Relaxed surfaces of ScPZnS (P3m1)

Miller indices refer to the conventional cell with roughly a = 3.8 Å, c = 6.1 Å. A slab's termination, or an adsorbate's site, needn't be the most stable one. Unless it was free, the lattice is the bulk crystal's, which may come from another functional.

A (01-12) slab (7 P, 7 S, 7 Sc and 7 Zn atoms), relaxed in r2SCAN+rVV10 with the first 12 atoms held:
28
Lattice="3.7929 0 0 0 8.9968 0 0 0 29.0106" pbc="T T F"
P 1.896 6.624 11.938
Zn 0 8.045 12.022
Sc 0 4.747 12.342
S 1.896 3.021 12.584
P 0 0.026 14.183
Zn 1.896 1.447 14.266
Sc 1.896 7.146 14.586
S 0 5.42 14.828
P 1.896 2.424 16.427
Zn 0 3.845 16.51
Sc 0 0.547 16.83
S 1.896 7.818 17.072
P 1.896 1.719 7.372
Zn 0 2.945 7.75
S 1.896 7.251 7.989
Sc 0 8.88 8.049
P 0 4.276 9.657
Zn 1.896 5.741 9.696
Sc 1.896 2.401 10.098
S 0 0.671 10.411
P 0 4.856 18.621
Zn 1.896 6.314 18.851
Sc 1.896 2.96 19.124
S 0 1.228 19.326
Zn 0 8.365 20.599
Sc 0 5.226 21.133
P 1.896 7.187 21.112
S 1.896 3.634 21.542

A (11-20) slab (7 P, 7 S, 7 Sc and 7 Zn atoms), relaxed in r2SCAN+rVV10:
28
Lattice="6.1469 0 0 0 6.5694 0 0 0 26.2786" pbc="T T F"
S 4.757 2.005 7.324
P 1.384 4.46 7.327
Zn 2.638 2.596 7.784
Sc 6.065 6.489 7.757
Sc 6.055 3.23 9.2
Zn 2.346 5.434 9.241
P 1.536 1.111 9.324
S 4.668 5.406 9.436
S 4.723 2.175 11.227
P 1.483 4.372 11.222
Zn 2.424 2.207 11.27
Sc 6.075 6.556 11.303
P 1.51 1.077 13.139
Sc 6.069 3.276 13.139
Zn 2.387 5.423 13.139
S 4.699 5.457 13.139
Zn 2.424 2.207 15.009
Sc 6.075 6.556 14.976
S 4.723 2.175 15.052
P 1.483 4.372 15.056
S 4.668 5.406 16.842
P 1.536 1.111 16.955
Zn 2.346 5.434 17.038
Sc 6.055 3.23 17.078
Zn 2.638 2.596 18.494
Sc 6.065 6.489 18.522
S 4.757 2.005 18.954
P 1.384 4.46 18.952

A (01-11) slab (5 P, 5 S, 5 Sc and 5 Zn atoms), relaxed in r2SCAN+rVV10 with the first 4 atoms held:
20
Lattice="3.7929 0 0 -1.8964 6.9695 0 0 0 27.5741" pbc="T T F"
S 1.896 1.32 13.244
Sc 0 3.032 13.571
P 1.896 4.938 13.793
Zn 0 6.257 14.33
S 0 5.245 7.504
P 1.896 1.751 7.999
Sc 1.896 6.813 7.984
Zn 0 3.131 8.36
S 1.896 6.793 10.488
Sc 1.896 1.556 10.6
P 0 3.412 10.934
Zn 1.896 4.706 11.369
S 0 2.907 16.232
Sc 1.896 4.605 16.383
P 0 6.551 16.684
Zn 0 0.884 17.314
S 1.896 4.491 19.147
Sc 0 6.204 19.157
Zn 1.896 2.294 19.561
P 0 1.011 19.766

A (01-13) slab (7 P, 7 S, 7 Sc and 7 Zn atoms), relaxed in r2SCAN+rVV10 with the first 10 atoms held:
28
Lattice="3.7929 0 0 -1.8964 11.6141 0 0 0 26.8527" pbc="T T F"
P 1.896 7.299 11.12
Sc 0 5.535 11.878
S 1.896 3.889 12.449
Zn 1.896 11.496 12.665
P 0 10.086 12.858
Sc 1.896 8.322 13.616
S 0 6.676 14.187
Zn 1.896 2.669 14.404
P 0 1.258 14.597
Sc 0 11.109 15.355
P 1.896 1.51 7.564
Zn 0 2.765 7.665
Sc 1.896 11.457 8.587
S 0 9.853 8.854
P 0 4.533 9.155
Zn 1.896 5.787 9.429
Sc 1.896 2.715 10.158
S 0 1.134 10.727
Zn 0 8.78 10.885
S 1.896 9.419 15.885
P 1.896 4.028 16.27
Zn 0 5.466 16.252
Sc 0 2.12 17.24
Zn 1.896 7.852 17.529
S 1.896 0.523 17.618
P 0 6.81 18.259
Sc 1.896 4.862 18.664
S 0 3.408 19.395
